Relaxed surfaces of Y2BeAl2O7 (P-421m)

Miller indices refer to the conventional cell with roughly a = 7.5 Å, c = 4.9 Å. A slab's termination, or an adsorbate's site, needn't be the most stable one. Unless it was free, the lattice is the bulk crystal's, which may come from another functional.

A (201) slab (16 Al, 8 Be, 56 O and 16 Y atoms), relaxed in r2SCAN with the first 40 atoms held:
96
Lattice="7.4307 0 0 0 12.4552 0 0 0 27.7384" pbc="T T F"
Al 6.319 6.615 11.594
Y 4.941 9.225 11.818
O 3.715 11.272 11.813
Y 6.205 3.14 11.924
O 0.716 1.024 12.077
O 1.019 3.948 12.268
Be 3.715 5.806 12.378
O 4.82 7.02 12.389
O 1.104 10.819 12.368
Be 0 12.033 12.378
O 4.735 1.435 12.489
O 4.431 4.359 12.68
Y 2.49 2.243 12.833
O 0 6.566 12.944
Y 1.225 8.613 12.939
Al 2.604 11.224 13.162
Al 1.112 5.288 13.379
O 2.611 6.166 13.538
O 6.411 9.176 13.613
O 6.715 12.161 13.85
O 3 9.688 13.889
O 2.696 0.219 14.125
O 6.326 3.229 14.2
Al 4.827 4.107 14.36
Al 6.319 10.626 14.576
Y 4.941 0.781 14.799
O 3.715 2.828 14.795
Y 6.205 7.151 14.906
O 0.716 5.035 15.059
O 1.019 7.959 15.25
O 1.104 2.375 15.349
Be 0 3.589 15.36
Be 3.715 9.817 15.36
O 4.82 11.031 15.371
O 4.735 5.446 15.47
O 4.431 8.371 15.661
Y 2.49 6.254 15.815
Y 1.225 0.169 15.921
O 0 10.577 15.926
Al 2.604 2.78 16.144
O 6.586 0.898 7.834
O 6.603 7.439 8.023
O 7.267 4.039 8.07
Al 6.448 2.48 8.467
Y 5.669 5.356 8.554
Be 0.559 7.932 8.589
O 0.786 9.497 8.793
O 4.816 3.166 8.923
Y 6.585 11.582 8.955
O 1.417 6.747 9.133
Al 5.573 8.323 9.097
O 4.303 7.108 9.172
O 4.833 9.897 9.355
O 1.229 12.22 9.547
Be 3.91 2.044 9.559
O 4.456 0.609 9.734
Y 2.434 10.462 9.8
Y 1.25 4.477 9.957
O 7.273 2.431 10.066
Al 2.821 7.094 10.099
O 2.537 2.374 10.34
Al 1.12 1.263 10.376
O 6.529 5.185 10.607
O 6.482 8.132 10.701
O 2.87 5.612 10.998
O 2.703 8.583 11.094
O 6.322 11.653 11.226
Al 4.828 0.091 11.335
Al 1.113 9.303 16.404
O 2.607 10.197 16.512
O 6.418 0.811 16.644
O 6.586 3.782 16.74
O 2.767 1.263 17.037
O 2.814 4.21 17.131
O 6.252 7.021 17.399
Al 4.836 8.131 17.363
Al 6.537 2.301 17.64
O 3.558 6.964 17.672
Y 4.965 4.917 17.782
Y 6.15 11.387 17.938
O 0.74 8.786 18.004
Be 0.195 7.351 18.179
O 4.944 9.63 18.192
O 1.117 11.953 18.383
Al 1.858 1.072 18.642
O 0.587 2.286 18.566
O 5.133 2.647 18.605
O 1.101 6.228 18.816
Y 2.87 10.268 18.783
O 4.501 12.353 18.946
Be 4.275 1.462 19.15
Y 1.954 4.038 19.185
Al 2.733 6.914 19.271
O 2.887 1.955 19.716
O 3.552 5.355 19.668
O 2.87 8.497 19.904

A (211) slab (16 Al, 8 Be, 56 O and 16 Y atoms), relaxed in r2SCAN with the first 40 atoms held:
96
Lattice="8.9552 0 0 3.3764 11.136 0 0 0 26.2397" pbc="T T F"
O 9.565 6.082 11.197
Al 1.317 0.767 11.299
O 4.199 10.225 11.289
Y 2.949 6.625 11.407
O 8.401 8.838 11.529
O 3.007 0.632 11.71
Y 6.131 8.903 11.75
Y 6.887 1.473 11.779
Al 4.198 3.531 11.773
Be 6.459 5.243 11.814
Al 8.518 7.179 12.056
Al 11.804 9.495 12.127
O 6.828 6.786 12.235
O 9.226 1.741 12.296
Y 9.871 3.971 12.319
O 7.601 4.197 12.36
O 4.995 4.912 12.479
O 3.623 8.165 12.949
O 10.911 10.669 13.055
Be 3.376 1.219 13.198
O 3.423 2.86 13.185
O 2.301 5.569 13.475
O 4.84 0.595 13.599
O 9.013 7.373 13.722
O 6.775 9.171 13.964
O 6.988 2.178 14.056
Al 7.483 3.856 14.067
Y 9.115 9.714 14.174
O 2.235 0.791 14.297
Y 8.92 0.856 14.517
O 9.173 3.721 14.477
Y 4.098 4.562 14.547
Al 10.363 6.62 14.54
Be 3.67 8.332 14.581
Al 5.729 10.268 14.823
Al 5.638 1.448 14.895
O 4.039 9.875 15.002
O 6.437 4.83 15.063
Y 7.081 7.06 15.087
O 4.811 7.286 15.127
Be 3.453 6.216 7.994
O 4.137 7.557 7.963
O 5.488 1.188 8.165
O 6.988 7.079 8.203
O 11.472 10.597 8.154
O 4.598 5.183 8.292
O 2.078 5.729 8.536
Al 7.491 8.651 8.631
O 3.433 2.836 8.662
Y 5.634 3.33 8.81
Al 6.91 0.444 8.862
Y 3.889 9.355 9.043
Y 8.817 5.945 9.136
Al 5.53 6.489 9.073
O 9.097 8.389 9.074
Al 2.349 4.072 9.173
O 6.378 9.809 9.216
O 9.541 3.771 9.348
Be 9.138 2.28 9.41
Y 3.742 0.87 9.538
O 1.329 1.261 9.644
O 7.633 1.957 9.604
O 6.609 5.218 10.013
O 4.85 7.481 10.435
Be 9.548 9.252 10.404
O 9.589 10.897 10.368
O 5.146 2.471 10.816
O 11.04 8.635 10.801
O 2.814 4.307 10.912
O 11.14 8.02 15.256
O 6.339 0.025 15.769
O 4.763 2.643 15.828
Be 9.052 4.376 15.948
O 9.461 5.866 15.909
O 8.491 8.589 16.224
O 6.774 10.645 16.355
O 0.636 0.952 16.585
O 3.591 5.301 16.627
Al 4.483 6.896 16.828
O 8.115 3.562 16.952
Al 8.463 10.213 17.005
Y 12.021 10.172 17.207
Y 3.367 1.619 17.293
Y 5.944 4.219 17.295
O 6.095 6.361 17.285
Y 10.269 7.43 17.47
O 3.537 8.126 17.643
Al 8.986 2.203 17.675
O 1.645 2.99 17.905
Al 2.714 4.468 18.117
O 10.042 9.783 18.06
O 5.039 0.494 18.179
O 4.182 3.505 18.421
Be 6.536 0.253 18.492
O 7.876 1.026 18.484
O 1.805 5.805 18.674

A (100) slab (8 Al, 4 Be, 28 O and 8 Y atoms), relaxed in r2SCAN with the first 17 atoms held:
48
Lattice="4.9979 0 0 0 7.4307 0 0 0 29.4457" pbc="T T F"
O 4.017 6.326 12.081
O 1.556 4.735 12.385
O 0.981 0.716 12.47
Al 4.816 4.827 12.477
Y 2.41 2.49 12.591
Y 2.588 6.205 13.855
Al 0.182 1.112 13.969
O 4.017 4.431 13.976
O 3.442 1.019 14.061
O 0.981 2.611 14.365
O 0.948 0 15.081
Be 0 3.715 15.081
O 0.981 4.82 15.796
O 3.442 6.411 16.1
O 4.017 3 16.185
Al 0.182 6.319 16.192
Y 2.588 1.225 16.306
O 0.7 0.654 7.942
Be 4.82 3.958 8.114
O 0.82 4.986 8.25
O 3.904 3.014 8.731
Al 0.164 6.611 8.655
O 3.446 6.399 8.851
Y 2.475 0.999 9.037
Y 2.357 5 10.156
O 0.997 6.782 10.242
Al 4.756 2.569 10.264
O 1.489 2.735 10.311
O 3.938 1.152 10.819
O 4.027 3.762 11.325
Be 4.976 0.011 11.391
Y 2.475 4.764 17.442
O 1.534 2.672 17.63
O 1.252 6.86 17.609
Al 4.823 2.533 17.698
O 4.068 0.964 17.985
Be 0.051 7.26 18.559
O 4.126 5.897 18.708
O 4.216 3.285 19.225
O 1.572 4.971 19.688
O 0.533 0.422 20.02
Al 4.847 4.825 19.994
Y 2.645 7.036 19.999
Al 4.74 1.904 20.485
O 3.131 1.525 21.038
Y 2.486 3.61 21.229
O 3.707 5.424 21.232
O 0.402 3.213 21.437

A (301) slab (20 Al, 10 Be, 70 O and 20 Y atoms), relaxed in r2SCAN with the first 54 atoms held:
120
Lattice="7.4307 0 0 0 16.7341 0 0 0 28.4959" pbc="T T F"
O 0 8.156 11.895
O 0.716 2.548 12.029
O 4.431 5.937 12.028
O 2.696 14.376 11.969
O 6.411 10.843 12.089
O 3.715 0.329 12.163
O 3 11.396 12.268
O 4.735 3.026 12.361
Y 4.941 15.05 12.532
Be 0 1.179 12.583
Y 2.49 3.882 12.556
Al 1.112 6.976 12.551
O 2.611 7.868 12.551
Al 6.319 12.441 12.778
O 1.104 16.716 12.789
Al 2.604 0.522 13.499
O 4.82 12.981 13.487
O 6.326 5.096 13.726
Al 4.827 5.988 13.726
Y 6.205 9.081 13.721
Be 3.715 11.785 13.693
Y 1.225 14.648 13.744
O 1.019 9.938 13.916
O 6.715 1.567 14.009
O 0 12.634 14.114
O 2.696 2.12 14.188
O 0.716 7.026 14.249
O 4.431 10.415 14.247
O 6.411 15.321 14.308
O 3.715 4.807 14.382
O 3 15.875 14.487
O 4.735 7.504 14.58
Y 4.941 2.794 14.751
Be 0 5.657 14.803
Y 2.49 8.36 14.775
Al 1.112 11.454 14.77
O 2.611 12.346 14.77
Al 6.319 0.185 14.997
O 1.104 4.46 15.009
O 4.82 0.725 15.707
Al 2.604 5 15.718
O 6.326 9.574 15.945
Al 4.827 10.466 15.945
Y 6.205 13.559 15.94
Be 3.715 16.263 15.912
Y 1.225 2.392 15.964
O 1.019 14.416 16.135
O 6.715 6.045 16.228
O 0 0.378 16.333
O 2.696 6.598 16.407
O 6.411 3.065 16.527
O 0.716 11.504 16.468
O 4.431 14.894 16.467
O 3.715 9.286 16.601
O 6.318 1.131 7.993
O 4.399 3.714 8.309
Al 5.639 2.551 8.653
O 6.571 12.672 9.095
Be 3.543 3.066 9.341
Y 6.803 16.448 9.402
Y 1.444 5.661 9.547
O 0.934 14.737 9.522
Be 0.516 13.193 9.617
O 6.917 3.309 9.702
O 7.164 9.447 9.708
O 1.283 0.836 9.764
O 4.352 1.792 9.856
O 6.811 6.321 9.915
Al 5.48 13.626 9.993
O 4.839 15.261 10.029
O 2.289 3.574 10.096
O 2.657 7.11 10.099
Y 5.449 10.62 10.128
O 4.148 12.539 10.148
Al 0.906 2.436 10.29
Y 2.577 15.959 10.313
Al 6.485 7.954 10.398
O 1.312 12.154 10.452
O 4.861 8.522 10.864
Al 2.769 12.73 11.208
Be 3.659 7.4 11.29
O 6.331 0.575 11.497
Al 4.854 1.504 11.493
Y 6.247 4.666 11.493
Y 1.242 10.085 11.506
O 6.429 13.749 11.587
O 1.063 5.392 11.81
O 4.779 12.049 16.685
O 2.714 3.693 16.909
O 2.616 0.133 16.999
Y 4.957 7.356 16.99
Y 2.532 12.776 17.003
Al 1.139 15.938 17.003
Be 7.375 10.042 17.206
Al 6.484 4.712 17.288
O 1.146 8.92 17.632
O 5.027 5.287 18.044
Al 2.769 9.487 18.098
Y 6.292 1.483 18.183
Al 4.622 15.005 18.206
O 0.433 4.903 18.348
Y 1.734 6.821 18.368
O 6.373 10.331 18.397
O 6.004 13.867 18.4
O 1.124 2.18 18.467
Al 1.764 3.816 18.503
O 3.096 11.12 18.581
O 0.637 15.649 18.64
O 4.999 16.605 18.732
O 3.449 7.995 18.788
O 3.202 14.133 18.794
Be 4.231 4.248 18.879
Y 5.159 11.781 18.949
O 4.649 2.704 18.974
Y 3.088 0.993 19.094
Be 7.259 14.376 19.155
O 2.856 4.769 19.401
Al 1.924 14.891 19.843
O 0.684 13.728 20.187
O 2.602 16.311 20.503
